Relaxed structures from a DFT study of interstitial Sn inside the layer in free-standing monolayer 1T-SnSe2

They can include metastable forms and reference structures, such as a clean host or a free molecule. Learned potentials proposed many of the starting structures, and made any amorphous part.

A slab (Se72Sn37, charge -1, net moment 3 μB), relaxed in r2SCAN+rVV10:
109
Lattice="22.8928 0 0 -11.4464 19.8258 0 0 0 19" pbc="T T F"
Se 11.687 17.762 7.648
Se 9.537 14.038 7.651
Se 7.385 17.763 7.657
Se 1.922 1.138 7.895
Se 5.742 1.11 7.893
Se 9.54 1.093 7.91
Se 13.336 1.111 7.903
Se 17.154 1.137 7.908
Se 3.823 4.42 7.916
Se 7.626 4.41 7.905
Se 11.454 4.409 7.91
Se 15.254 4.418 7.927
Se 5.715 7.698 7.92
Se 9.539 7.691 7.897
Se 13.363 7.696 7.925
Se 7.606 10.984 7.903
Se 11.471 10.983 7.903
Se -7.592 17.615 7.9
Se -3.799 17.621 7.924
Se -0.014 17.622 7.929
Se 3.776 17.616 7.911
Se 20.98 1.1 7.962
Se -0.014 4.415 7.952
Se 19.087 4.415 7.958
Se -1.91 7.712 7.973
Se 1.898 7.717 7.955
Se 17.178 7.715 7.96
Se -3.815 11.014 7.975
Se -0.001 11.015 7.976
Se 3.801 11.022 7.959
Se 15.276 11.02 7.959
Se -5.721 14.302 7.959
Se -1.907 14.308 7.962
Se 1.906 14.305 7.964
Se 5.721 14.322 7.969
Se 13.353 14.318 7.964
Sn 9.537 16.521 8.15
Sn 3.851 0.021 9.457
Sn 7.641 0.006 9.495
Sn 11.435 0.006 9.501
Sn 15.224 0.021 9.47
Sn 0.049 0.087 9.494
Sn 19.027 0.086 9.505
Sn 1.929 3.342 9.506
Sn 5.733 3.31 9.49
Sn 9.538 3.304 9.49
Sn 13.343 3.311 9.5
Sn 17.147 3.342 9.517
Sn -3.816 6.621 9.549
Sn 0 6.621 9.545
Sn 3.815 6.608 9.517
Sn 7.63 6.596 9.493
Sn 11.446 6.597 9.497
Sn 15.261 6.608 9.525
Sn 1.897 9.906 9.549
Sn 5.701 9.875 9.513
Sn 9.538 9.871 9.464
Sn 13.376 9.875 9.515
Sn 7.58 13.131 9.502
Sn 11.496 13.131 9.502
Sn -9.439 16.521 9.5
Sn -5.68 16.521 9.513
Sn -1.908 16.521 9.526
Sn 1.863 16.521 9.523
Sn 5.622 16.521 9.51
Sn -1.908 3.347 9.554
Sn -5.713 9.906 9.551
Sn -1.908 9.913 9.564
Sn -7.594 13.196 9.558
Sn -3.805 13.211 9.552
Sn -0.011 13.211 9.554
Sn 3.778 13.195 9.562
Sn 9.54 16.521 10.854
Se 9.538 12.124 11.042
Se -9.548 18.723 11.036
Se 5.73 18.721 11.048
Se 0.023 2.225 11.106
Se 3.822 2.191 11.066
Se 7.626 2.202 11.072
Se 11.447 2.202 11.078
Se 15.253 2.192 11.078
Se 19.057 2.227 11.114
Se -1.907 5.518 11.137
Se 1.916 5.513 11.11
Se 5.731 5.501 11.082
Se 9.537 5.51 11.074
Se 13.344 5.503 11.09
Se 17.162 5.514 11.118
Se -3.825 8.805 11.141
Se 0.009 8.804 11.139
Se 3.813 8.799 11.114
Se 7.645 8.81 11.071
Se 11.431 8.811 11.073
Se 15.263 8.801 11.118
Se -5.715 12.11 11.141
Se -1.909 12.125 11.143
Se 1.897 12.108 11.143
Se 5.715 12.084 11.114
Se 13.363 12.085 11.113
Se -7.6 15.428 11.112
Se -3.808 15.424 11.118
Se -0.012 15.423 11.122
Se 3.784 15.426 11.12
Se -5.732 18.738 11.07
Se -1.91 18.735 11.09
Se 1.913 18.738 11.08
Se 9.541 19.006 11.348
Se 7.389 15.279 11.352
Se 11.69 15.279 11.351

A slab (Se72Sn37, charge -2), relaxed in r2SCAN+rVV10:
109
Lattice="22.8928 0 0 -11.4464 19.8258 0 0 0 19" pbc="T T F"
Se 9.541 14.055 7.631
Se 7.395 17.764 7.642
Se 11.682 17.764 7.637
Se 5.74 1.111 7.883
Se 9.541 1.112 7.903
Se 13.34 1.112 7.892
Se 1.92 1.158 7.897
Se 17.158 1.159 7.905
Se 0 4.408 7.941
Se 3.803 4.412 7.902
Se 7.643 4.401 7.89
Se 11.441 4.401 7.897
Se 15.277 4.412 7.916
Se 19.076 4.408 7.948
Se -1.909 7.734 7.948
Se 1.899 7.719 7.924
Se 5.714 7.724 7.897
Se 9.543 7.696 7.873
Se 13.368 7.722 7.909
Se 17.178 7.718 7.935
Se -0.019 11.011 7.948
Se 3.816 11.02 7.936
Se 7.592 10.983 7.886
Se 11.492 10.982 7.892
Se 15.264 11.018 7.947
Se -1.908 14.316 7.941
Se 1.905 14.327 7.949
Se 5.714 14.323 7.95
Se -7.577 17.609 7.902
Se -3.817 17.612 7.919
Se 0.003 17.613 7.922
Se 3.762 17.61 7.907
Se 20.984 1.114 7.954
Se -3.799 11.01 7.953
Se -5.721 14.325 7.952
Se 13.365 14.319 7.953
Sn 9.539 16.527 8.148
Sn 9.54 9.883 9.447
Sn 3.846 0.021 9.461
Sn 7.639 0.008 9.488
Sn 11.44 0.008 9.494
Sn 15.234 0.02 9.468
Sn 0.048 0.085 9.503
Sn 19.031 0.085 9.508
Sn -1.906 3.341 9.55
Sn 1.927 3.339 9.497
Sn 5.732 3.313 9.476
Sn 9.54 3.308 9.476
Sn 13.348 3.312 9.489
Sn 17.153 3.339 9.51
Sn -3.814 6.62 9.527
Sn 0.001 6.621 9.519
Sn 3.817 6.613 9.491
Sn 7.632 6.605 9.47
Sn 11.448 6.604 9.478
Sn 15.263 6.612 9.506
Sn -5.715 9.912 9.528
Sn -1.907 9.917 9.533
Sn 1.901 9.913 9.518
Sn 5.707 9.887 9.489
Sn 13.373 9.885 9.501
Sn 7.585 13.141 9.494
Sn 11.494 13.14 9.499
Sn -3.808 13.217 9.533
Sn -0.007 13.217 9.53
Sn 3.787 13.204 9.545
Sn -9.445 16.526 9.506
Sn -5.688 16.526 9.511
Sn -1.907 16.525 9.515
Sn 1.873 16.525 9.513
Sn 5.631 16.526 9.509
Sn -7.601 13.204 9.551
Sn 9.54 16.524 10.855
Se 7.63 8.817 11.048
Se 9.538 12.109 11.045
Se 0.045 2.244 11.107
Se 3.815 2.211 11.058
Se 7.647 2.22 11.059
Se 11.429 2.219 11.065
Se 15.264 2.209 11.07
Se 19.039 2.243 11.113
Se -1.904 5.529 11.124
Se 1.922 5.503 11.088
Se 5.732 5.509 11.064
Se 9.537 5.495 11.053
Se 13.345 5.509 11.076
Se 17.161 5.502 11.101
Se -3.805 8.82 11.113
Se -0.005 8.819 11.107
Se 3.833 8.811 11.085
Se 11.446 8.817 11.055
Se 15.247 8.811 11.098
Se -5.71 12.11 11.129
Se -1.906 12.107 11.116
Se 1.896 12.108 11.122
Se 5.715 12.063 11.1
Se 13.363 12.064 11.107
Se -7.58 15.441 11.113
Se -3.819 15.438 11.106
Se 0.004 15.436 11.105
Se 3.766 15.439 11.113
Se -9.531 18.734 11.056
Se -5.724 18.728 11.067
Se -1.908 18.738 11.085
Se 1.909 18.726 11.073
Se 5.718 18.732 11.061
Se 7.398 15.287 11.366
Se 11.681 15.287 11.369
Se 9.541 18.999 11.368

A slab (Se72Sn37), relaxed in r2SCAN+rVV10:
109
Lattice="22.8928 0 0 -11.4464 19.8258 0 0 0 19" pbc="T T F"
Sn -0.001 0.001 7.32
Se 2.313 1.336 8.199
Se 20.577 1.337 8.2
Se 11.447 17.154 8.2
Se 0 4.438 8.42
Se -7.603 17.607 8.418
Se 7.604 17.607 8.42
Se 5.807 1.107 8.454
Se 9.569 1.108 8.509
Se 13.324 1.108 8.51
Se 17.086 1.106 8.456
Se 7.657 4.421 8.499
Se 11.447 4.408 8.52
Se 15.237 4.421 8.499
Se 3.861 4.477 8.456
Se 19.032 4.477 8.456
Se -1.908 7.738 8.492
Se 1.909 7.739 8.492
Se 5.744 7.734 8.511
Se 9.54 7.71 8.521
Se 13.353 7.71 8.52
Se 17.149 7.734 8.51
Se -3.817 11.013 8.517
Se 0 11.022 8.518
Se 3.818 11.013 8.519
Se 7.621 10.985 8.511
Se 11.446 10.985 8.499
Se 15.272 10.985 8.509
Se 9.501 14.244 8.455
Se 13.392 14.244 8.454
Se -5.699 14.304 8.49
Se -1.901 14.315 8.517
Se 1.902 14.315 8.518
Se 5.7 14.304 8.492
Se -3.79 17.61 8.49
Se 0.001 17.626 8.517
Se 3.791 17.61 8.491
Sn 3.88 -0.001 9.963
Sn 19.014 -0.001 9.966
Sn 5.746 3.318 10.046
Sn 17.147 3.318 10.047
Sn -1.938 3.36 9.966
Sn 1.938 3.36 9.965
Sn 0 6.634 10.046
Sn 11.447 13.19 10.047
Sn -9.506 16.468 9.964
Sn -5.701 16.509 10.043
Sn 5.702 16.509 10.045
Sn 9.506 16.467 9.965
Sn 7.659 0.004 10.07
Sn 11.447 0.005 10.098
Sn 15.234 0.004 10.072
Sn 9.545 3.307 10.096
Sn 13.349 3.307 10.096
Sn 3.833 6.631 10.072
Sn 7.636 6.613 10.097
Sn 11.447 6.609 10.102
Sn 15.258 6.613 10.096
Sn 19.06 6.631 10.072
Sn -1.907 9.919 10.089
Sn 1.908 9.919 10.09
Sn 5.727 9.911 10.1
Sn 9.538 9.907 10.097
Sn 13.356 9.907 10.096
Sn 17.166 9.911 10.098
Sn -3.81 13.215 10.088
Sn 0 13.217 10.099
Sn 3.81 13.215 10.09
Sn 7.62 13.191 10.072
Sn 15.273 13.191 10.07
Sn -1.903 16.518 10.088
Sn 1.903 16.518 10.089
Sn 0 0.001 10.285
Se 3.801 2.194 11.552
Se 19.092 2.195 11.553
Se 0 2.302 11.561
Se -1.896 5.494 11.609
Se 1.897 5.494 11.608
Se -7.637 15.437 11.606
Se 7.637 15.437 11.608
Se 11.447 15.438 11.552
Se -9.452 18.675 11.559
Se -5.74 18.722 11.607
Se 5.741 18.722 11.608
Se 9.453 18.675 11.56
Se 7.623 2.214 11.654
Se 11.447 2.204 11.679
Se 15.27 2.215 11.655
Se 5.729 5.495 11.655
Se 9.536 5.505 11.674
Se 13.358 5.506 11.674
Se 17.164 5.495 11.655
Se -3.814 8.811 11.668
Se 0 8.806 11.66
Se 3.814 8.811 11.669
Se 7.632 8.811 11.68
Se 11.447 8.816 11.674
Se 15.262 8.812 11.679
Se -5.723 12.118 11.667
Se -1.911 12.114 11.674
Se 1.911 12.114 11.675
Se 5.723 12.118 11.669
Se 9.553 12.117 11.655
Se 13.341 12.117 11.654
Se -3.82 15.423 11.658
Se 0 15.425 11.674
Se 3.82 15.423 11.659
Se -1.909 18.724 11.667
Se 1.909 18.724 11.668

A slab (Se72Sn37), relaxed in HSE06:
109
Lattice="22.9362 0 0 -11.4681 19.8634 0 0 0 19" pbc="T T F"
Sn 0 0.001 7.335
Se 2.349 1.359 8.172
Se 20.587 1.357 8.171
Se 11.467 17.15 8.174
Se -0.001 4.454 8.404
Se -7.613 17.638 8.406
Se 7.612 17.638 8.406
Se 5.836 1.112 8.452
Se 9.59 1.113 8.519
Se 13.346 1.113 8.52
Se 17.099 1.112 8.452
Se 7.675 4.432 8.511
Se 11.468 4.419 8.539
Se 15.26 4.432 8.511
Se 3.881 4.499 8.451
Se 19.054 4.499 8.451
Se 9.56 7.723 8.538
Se 13.375 7.723 8.539
Se -1.917 7.756 8.489
Se 1.916 7.756 8.489
Se 5.758 7.75 8.518
Se 17.177 7.75 8.519
Se -3.827 11.034 8.521
Se -0.001 11.046 8.516
Se 3.826 11.034 8.52
Se 7.636 11.003 8.519
Se 11.468 11.001 8.512
Se 15.299 11.003 8.52
Se -5.711 14.327 8.491
Se -1.904 14.342 8.517
Se 1.903 14.342 8.517
Se 5.71 14.328 8.49
Se 9.512 14.254 8.453
Se 13.423 14.254 8.453
Se -3.795 17.646 8.49
Se 3.793 17.646 8.49
Se -0.001 17.661 8.521
Sn 3.886 0.006 9.926
Sn 19.05 0.006 9.927
Sn 1.946 3.363 9.927
Sn 20.988 3.364 9.926
Sn 9.529 16.496 9.929
Sn 13.405 16.496 9.928
Sn 5.758 3.326 10.036
Sn 17.177 3.325 10.036
Sn -0.001 6.646 10.022
Sn 11.468 13.215 10.037
Sn -5.714 16.541 10.024
Sn 5.712 16.542 10.024
Sn 7.674 0.006 10.06
Sn 11.468 0.005 10.092
Sn 15.261 0.005 10.06
Sn 9.562 3.313 10.098
Sn 13.372 3.313 10.098
Sn 3.841 6.645 10.058
Sn 7.65 6.626 10.097
Sn 11.467 6.622 10.109
Sn 15.285 6.626 10.098
Sn 19.094 6.645 10.058
Sn -1.911 9.939 10.073
Sn 1.91 9.938 10.072
Sn 5.737 9.93 10.091
Sn 9.555 9.926 10.098
Sn 13.38 9.926 10.098
Sn 17.197 9.93 10.092
Sn -3.818 13.241 10.074
Sn -0.001 13.243 10.083
Sn 3.816 13.241 10.073
Sn 7.634 13.215 10.06
Sn 15.301 13.215 10.06
Sn -1.908 16.55 10.074
Sn 1.906 16.55 10.074
Sn -0.001 0.001 10.264
Se 3.808 2.199 11.515
Se 19.128 2.2 11.515
Se -0.001 2.306 11.511
Se 11.468 15.467 11.517
Se -9.472 18.712 11.511
Se 9.471 18.712 11.512
Se 7.636 2.216 11.634
Se 15.299 2.216 11.634
Se -1.901 5.5 11.567
Se 1.899 5.5 11.567
Se 5.736 5.507 11.633
Se 17.199 5.507 11.634
Se -3.818 8.826 11.642
Se 0 8.822 11.627
Se 3.817 8.826 11.641
Se -5.735 12.145 11.643
Se -1.914 12.138 11.645
Se 1.913 12.138 11.644
Se 5.733 12.145 11.642
Se 9.568 12.143 11.634
Se 13.367 12.143 11.635
Se -7.657 15.47 11.569
Se -3.83 15.454 11.628
Se -0.001 15.453 11.645
Se 3.828 15.454 11.628
Se 7.655 15.469 11.569
Se -5.757 18.76 11.568
Se -1.917 18.758 11.643
Se 1.915 18.758 11.643
Se 5.755 18.76 11.568
Se 11.467 2.206 11.665
Se 9.553 5.517 11.663
Se 13.382 5.517 11.664
Se 7.644 8.829 11.665
Se 11.467 8.832 11.664
Se 15.291 8.829 11.665

A slab (Se72Sn37, charge +1, net moment 1 μB), relaxed in HSE06:
109
Lattice="22.9362 0 0 -11.4681 19.8634 0 0 0 19" pbc="T T F"
Se 9.569 14.064 7.661
Se 7.406 17.798 7.689
Se 11.721 17.79 7.674
Se 1.934 1.144 7.926
Se 5.744 1.118 7.912
Se 9.56 1.106 7.917
Se 13.359 1.115 7.899
Se 17.209 1.138 7.918
Se 3.823 4.414 7.935
Se 7.646 4.41 7.92
Se 11.468 4.406 7.917
Se 15.292 4.421 7.93
Se 5.73 7.718 7.928
Se 9.548 7.703 7.904
Se 13.391 7.721 7.931
Se 7.62 10.991 7.908
Se 11.487 11.001 7.912
Se -1.923 14.343 7.95
Se 1.918 14.337 7.949
Se -3.819 17.647 7.932
Se 3.795 17.635 7.909
Se -7.61 17.657 7.923
Se -0.009 17.651 7.923
Se 21.012 1.098 7.993
Se -0.007 4.414 7.966
Se 19.126 4.408 7.965
Se -1.908 7.731 7.966
Se 1.898 7.727 7.951
Se 17.199 7.731 7.957
Se -3.826 11.034 7.968
Se -0.008 11.024 7.959
Se 3.815 11.036 7.951
Se 15.293 11.037 7.964
Se -5.737 14.343 7.965
Se 5.73 14.36 7.975
Se 13.355 14.362 7.984
Sn 9.567 16.548 8.15
Sn 3.866 0.028 9.471
Sn 7.658 0.005 9.492
Sn 11.459 0.003 9.482
Sn 15.254 0.019 9.452
Sn 0.054 0.092 9.512
Sn 19.07 0.087 9.511
Sn 1.934 3.349 9.514
Sn 5.747 3.318 9.495
Sn 9.558 3.308 9.485
Sn 13.371 3.314 9.484
Sn 17.183 3.345 9.506
Sn -3.824 6.634 9.53
Sn 0.001 6.635 9.529
Sn 3.822 6.62 9.509
Sn 7.644 6.604 9.488
Sn 11.468 6.605 9.488
Sn 15.29 6.619 9.509
Sn -5.727 9.925 9.531
Sn -1.914 9.931 9.532
Sn 1.898 9.922 9.52
Sn 5.71 9.89 9.499
Sn 9.553 9.878 9.456
Sn 13.397 9.894 9.506
Sn 7.592 13.147 9.492
Sn -3.815 13.237 9.529
Sn -0.014 13.234 9.518
Sn 3.779 13.212 9.536
Sn 11.51 13.152 9.488
Sn 1.87 16.549 9.494
Sn 5.635 16.545 9.499
Sn -9.458 16.559 9.499
Sn -5.693 16.554 9.511
Sn -1.912 16.551 9.504
Sn -1.908 3.361 9.554
Sn -7.61 13.22 9.553
Sn 9.547 16.554 10.852
Se 11.47 2.203 11.046
Se 15.289 2.199 11.047
Se 7.652 8.827 11.048
Se 11.455 8.833 11.049
Se 9.57 12.143 11.011
Se -9.554 18.741 11.027
Se 5.759 18.74 11.016
Se 1.915 18.758 11.042
Se 0.024 2.246 11.101
Se 3.829 2.2 11.061
Se 7.652 2.214 11.055
Se 19.095 2.234 11.095
Se -1.904 5.534 11.112
Se 1.914 5.52 11.089
Se 5.746 5.511 11.066
Se 9.552 5.508 11.052
Se 13.382 5.507 11.061
Se 17.19 5.516 11.086
Se -3.823 8.834 11.101
Se -0.001 8.83 11.097
Se 3.822 8.827 11.08
Se 15.288 8.82 11.085
Se -5.716 12.127 11.111
Se -1.916 12.136 11.096
Se 1.902 12.124 11.098
Se 5.711 12.099 11.081
Se 13.37 12.105 11.087
Se 3.789 15.447 11.079
Se -7.62 15.469 11.094
Se -3.815 15.453 11.085
Se -0.004 15.457 11.076
Se -5.743 18.765 11.058
Se -1.9 18.758 11.06
Se 7.392 15.314 11.328
Se 11.708 15.305 11.31
Se 9.543 19.039 11.339

A slab (Se72Sn37), relaxed in HSE06:
109
Lattice="22.9362 0 0 -11.4681 19.8634 0 0 0 19" pbc="T T F"
Se 11.817 17.526 7.369
Se 9.547 14.075 7.744
Se 7.417 17.809 7.725
Se -7.553 17.658 7.822
Se 5.748 1.119 7.885
Se 9.565 1.109 7.896
Se 13.361 1.12 7.911
Se 1.968 1.16 7.894
Se 3.815 4.422 7.93
Se 7.644 4.417 7.914
Se 11.472 4.416 7.928
Se 1.899 7.731 7.941
Se 5.73 7.721 7.928
Se 9.554 7.712 7.921
Se 0 11.026 7.946
Se 3.818 11.036 7.943
Se 7.628 11.005 7.926
Se 11.481 11.013 7.944
Se -5.71 14.322 7.912
Se -1.902 14.332 7.92
Se 1.919 14.331 7.929
Se -3.789 17.638 7.877
Se 3.798 17.639 7.896
Se 0.004 17.654 7.895
Se 17.202 1.126 7.994
Se 20.815 1.192 7.975
Se -0.021 4.42 7.955
Se 15.291 4.425 7.963
Se 19.109 4.435 8.008
Se -1.912 7.732 7.965
Se 13.387 7.726 7.956
Se 17.194 7.734 7.975
Se -3.821 11.021 7.954
Se 15.3 11.022 7.967
Se 5.74 14.346 7.967
Se 13.379 14.291 7.954
Sn 9.626 16.605 8.142
Sn 3.836 0.014 9.427
Sn 7.653 0.001 9.447
Sn -9.452 16.584 9.358
Sn -5.696 16.554 9.44
Sn 0.01 0.019 9.5
Sn 11.458 0.004 9.462
Sn 15.257 0.025 9.476
Sn 1.908 3.304 9.498
Sn 5.728 3.305 9.479
Sn 9.55 3.308 9.477
Sn 13.371 3.316 9.505
Sn -3.825 6.628 9.549
Sn -0.002 6.613 9.517
Sn 3.814 6.606 9.498
Sn 7.637 6.603 9.488
Sn 11.466 6.611 9.502
Sn 15.29 6.624 9.534
Sn -5.725 9.925 9.533
Sn -1.91 9.924 9.519
Sn 1.9 9.915 9.508
Sn 5.713 9.895 9.498
Sn 9.555 9.891 9.481
Sn 13.395 9.909 9.529
Sn -7.607 13.225 9.521
Sn -3.814 13.238 9.491
Sn -0.007 13.235 9.494
Sn 3.788 13.22 9.516
Sn 7.605 13.172 9.498
Sn 11.512 13.185 9.523
Sn -1.908 16.553 9.462
Sn 1.884 16.555 9.468
Sn 5.661 16.563 9.473
Sn 19.089 0.104 9.639
Sn -1.906 3.329 9.569
Sn 17.184 3.343 9.557
Sn 9.571 16.642 10.855
Se 3.839 2.192 11.041
Se 7.652 2.21 11.031
Se 11.455 2.201 11.042
Se 9.55 5.513 11.05
Se 9.554 12.144 11.029
Se -7.625 15.459 11.003
Se -3.813 15.455 11.033
Se -0.002 15.456 11.041
Se -9.374 18.622 11.022
Se 5.687 18.731 11.042
Se -5.713 18.766 10.988
Se -1.899 18.757 11.021
Se 1.896 18.761 11.029
Se 15.258 2.215 11.085
Se 0.021 2.286 11.103
Se -1.905 5.537 11.111
Se 1.922 5.515 11.065
Se 5.746 5.51 11.055
Se 13.363 5.519 11.077
Se 17.17 5.537 11.119
Se -3.821 8.838 11.1
Se 0.003 8.828 11.082
Se 3.822 8.822 11.068
Se 7.648 8.825 11.053
Se 11.452 8.827 11.068
Se 15.288 8.831 11.101
Se -5.71 12.131 11.085
Se -1.911 12.143 11.067
Se 1.902 12.129 11.076
Se 5.717 12.108 11.071
Se 13.377 12.109 11.1
Se 3.799 15.449 11.053
Se 19.069 2.287 11.174
Se 7.421 15.307 11.25
Se 11.715 15.329 11.273
Se 9.268 18.998 11.631

A slab (Se72Sn37, charge +2), relaxed in rev-vdW-DF2:
109
Lattice="23.0873 0 0 -11.5437 19.9942 0 0 0 19" pbc="T T F"
Se 11.809 17.927 7.648
Se 9.619 14.133 7.653
Se 7.429 17.926 7.652
Se 5.788 1.121 7.846
Se 13.452 1.12 7.85
Se 9.62 7.757 7.849
Se 1.933 1.141 7.869
Se 9.62 1.109 7.854
Se 17.306 1.14 7.874
Se -0.014 4.447 7.923
Se 7.695 4.445 7.854
Se 11.546 4.444 7.855
Se 19.252 4.447 7.925
Se 3.846 4.455 7.879
Se 15.394 4.454 7.881
Se -1.924 7.778 7.936
Se 1.917 7.78 7.919
Se 5.762 7.773 7.881
Se 13.478 7.772 7.881
Se 17.322 7.78 7.919
Se -3.846 11.107 7.936
Se -0.002 11.107 7.938
Se 3.839 11.119 7.927
Se 7.675 11.085 7.875
Se 11.564 11.085 7.873
Se 15.401 11.118 7.924
Se -5.776 14.427 7.923
Se -1.923 14.432 7.919
Se 1.928 14.427 7.927
Se -7.665 17.766 7.869
Se -3.839 17.766 7.879
Se -0.007 17.765 7.881
Se 3.818 17.766 7.875
Se 21.162 1.101 7.952
Se 5.78 14.445 7.957
Se 13.458 14.445 7.952
Sn 9.619 16.662 8.123
Sn 3.895 0.028 9.444
Sn 15.345 0.027 9.449
Sn 9.62 9.942 9.449
Sn 7.709 0.006 9.465
Sn 11.53 0.006 9.467
Sn 0.053 0.092 9.496
Sn 19.187 0.092 9.501
Sn 5.784 3.341 9.465
Sn 9.62 3.332 9.457
Sn 13.456 3.341 9.468
Sn 1.947 3.372 9.498
Sn 17.293 3.372 9.501
Sn -3.849 6.68 9.535
Sn 0.001 6.68 9.535
Sn 3.848 6.665 9.501
Sn 7.694 6.65 9.467
Sn 11.545 6.65 9.468
Sn 15.392 6.665 9.502
Sn -5.76 9.989 9.535
Sn -1.924 9.997 9.544
Sn 1.912 9.989 9.536
Sn 5.749 9.957 9.502
Sn 13.49 9.958 9.501
Sn 7.643 13.238 9.503
Sn 11.596 13.238 9.501
Sn -3.835 13.324 9.534
Sn -0.013 13.324 9.537
Sn -9.514 16.662 9.497
Sn -5.726 16.662 9.498
Sn -1.924 16.662 9.501
Sn 1.878 16.662 9.503
Sn 5.666 16.662 9.504
Sn -1.924 3.387 9.552
Sn -7.649 13.303 9.552
Sn 3.801 13.303 9.557
Sn 9.62 16.662 10.876
Se 9.62 12.229 11.049
Se -9.628 18.879 11.043
Se 5.781 18.879 11.049
Se 0.021 2.244 11.126
Se 3.857 2.211 11.074
Se 7.697 2.222 11.064
Se 11.541 2.223 11.066
Se 15.382 2.212 11.078
Se 19.219 2.245 11.128
Se 5.779 5.549 11.083
Se 1.934 5.557 11.12
Se 9.619 5.552 11.066
Se 13.461 5.55 11.084
Se 17.305 5.558 11.122
Se -3.85 8.886 11.147
Se 0.001 8.885 11.147
Se 3.85 8.875 11.122
Se 7.709 8.883 11.078
Se 11.53 8.884 11.077
Se 15.389 8.876 11.122
Se -1.925 12.221 11.147
Se 5.763 12.189 11.131
Se 13.477 12.19 11.128
Se -7.666 15.559 11.126
Se -3.841 15.559 11.12
Se -0.009 15.559 11.122
Se 3.817 15.558 11.131
Se -5.777 18.897 11.074
Se -1.925 18.892 11.083
Se 1.928 18.897 11.078
Se -1.924 5.572 11.153
Se -5.757 12.21 11.152
Se 1.907 12.209 11.155
Se 11.81 15.398 11.348
Se 9.621 19.191 11.347
Se 7.43 15.397 11.352

A slab (Se72Sn37, charge +1, net moment 1 μB), relaxed in rev-vdW-DF2:
109
Lattice="23.0873 0 0 -11.5437 19.9942 0 0 0 19" pbc="T T F"
Se 9.627 14.139 7.632
Se 11.807 17.916 7.631
Se 7.434 17.923 7.662
Se 5.783 1.126 7.846
Se 9.611 7.759 7.847
Se 9.628 1.112 7.856
Se 13.449 1.12 7.851
Se 17.322 1.145 7.876
Se 21.148 1.113 7.949
Se 1.943 1.152 7.867
Se -0.01 4.448 7.919
Se 3.846 4.448 7.877
Se 7.697 4.443 7.855
Se 11.546 4.435 7.855
Se 19.253 4.439 7.92
Se 15.397 4.451 7.879
Se -1.918 7.785 7.926
Se 1.91 7.785 7.911
Se 5.767 7.776 7.879
Se 13.483 7.776 7.876
Se 17.314 7.784 7.91
Se -3.846 11.108 7.928
Se -0.005 11.099 7.929
Se 3.84 11.116 7.924
Se 7.669 11.071 7.87
Se 11.564 11.078 7.865
Se 15.397 11.111 7.917
Se -5.771 14.434 7.917
Se -1.931 14.437 7.913
Se 1.935 14.431 7.926
Se 13.45 14.45 7.938
Se 3.821 17.748 7.88
Se -7.66 17.769 7.864
Se -3.84 17.758 7.877
Se -0.004 17.763 7.882
Se 5.762 14.454 7.955
Sn 9.624 16.658 8.126
Sn 3.892 0.029 9.443
Sn 9.617 9.944 9.445
Sn 7.709 0.006 9.466
Sn 11.535 0.004 9.468
Sn 15.353 0.022 9.451
Sn 0.054 0.093 9.496
Sn 19.193 0.091 9.511
Sn 5.784 3.341 9.465
Sn 9.621 3.331 9.457
Sn 13.459 3.338 9.466
Sn -1.921 3.385 9.549
Sn 1.947 3.372 9.495
Sn 17.296 3.37 9.499
Sn 7.694 6.649 9.466
Sn -3.849 6.679 9.525
Sn 0.001 6.68 9.526
Sn 3.848 6.665 9.497
Sn 11.545 6.65 9.465
Sn 15.392 6.665 9.495
Sn -5.764 9.992 9.525
Sn -1.926 9.998 9.534
Sn 1.912 9.988 9.529
Sn 5.749 9.957 9.5
Sn 13.488 9.959 9.493
Sn 7.642 13.236 9.5
Sn 11.59 13.238 9.485
Sn -7.658 13.308 9.546
Sn -3.839 13.325 9.527
Sn -0.013 13.323 9.529
Sn -9.518 16.667 9.485
Sn -5.729 16.664 9.494
Sn -1.924 16.662 9.498
Sn 1.881 16.66 9.504
Sn 5.669 16.656 9.516
Sn 3.804 13.301 9.556
Sn 9.615 16.666 10.874
Se 9.636 12.216 11.047
Se -9.61 18.872 11.045
Se 3.857 2.215 11.072
Se 7.701 2.232 11.065
Se 11.542 2.223 11.064
Se 15.385 2.221 11.077
Se 0.027 2.259 11.125
Se 19.219 2.253 11.13
Se 5.787 5.545 11.082
Se 9.614 5.544 11.065
Se 13.469 5.545 11.081
Se -1.916 5.571 11.145
Se 1.929 5.554 11.115
Se 17.3 5.554 11.115
Se -3.851 8.894 11.136
Se -0.002 8.886 11.137
Se 3.85 8.881 11.118
Se 7.707 8.881 11.075
Se 11.531 8.889 11.072
Se 15.386 8.877 11.112
Se -5.753 12.207 11.144
Se -1.933 12.216 11.137
Se 5.754 12.176 11.131
Se 13.461 12.182 11.119
Se -7.668 15.575 11.12
Se -3.843 15.56 11.114
Se -0.009 15.565 11.12
Se 3.811 15.555 11.135
Se -5.782 18.894 11.072
Se -1.916 18.888 11.083
Se 1.922 18.891 11.079
Se 5.789 18.875 11.061
Se 1.912 12.202 11.15
Se 11.805 15.4 11.337
Se 7.432 15.409 11.369
Se 9.612 19.185 11.365
